Relaxed crystal structures

CsInO (C2/m), relaxed in r2SCAN+rVV10:
{"group": "C2/m", "cell": {"a": 14.25, "b": 3.602, "c": 6.597, "beta": 106.67}, "sites": [["Cs", "4i", 0.114, 0, 0.3367], ["In", "4i", 0.3442, 0, 0.1403], ["O", "4i", 0.247, 0, 0.8146]]}

BiOF (P4/nmm), relaxed in r2SCAN+rVV10:
{"group": "P4/nmm", "origin": 2, "cell": {"a": 3.725, "c": 6.177}, "sites": [["Bi", "2c", 0.25, 0.25, 0.2092], ["O", "2a", 0.75, 0.25, 0], ["F", "2c", 0.25, 0.25, 0.6529]]}

CsCuO (Cmcm), relaxed in r2SCAN+rVV10:
{"group": "Cmcm", "cell": {"a": 4.949, "b": 12.385, "c": 4.849}, "sites": [["Cs", "4c", 0, 0.3373, 0.25], ["Cu", "4a", 0, 0, 0], ["O", "4c", 0, 0.1093, 0.25]]}

CsHgO (I4/mmm), relaxed in r2SCAN+rVV10:
{"group": "I4/mmm", "cell": {"a": 4.286, "c": 20.003}, "sites": [["Cs", "4e", 0, 0, 0.3124], ["Hg", "4e", 0, 0, 0.0643], ["O", "4e", 0, 0, 0.1637]]}
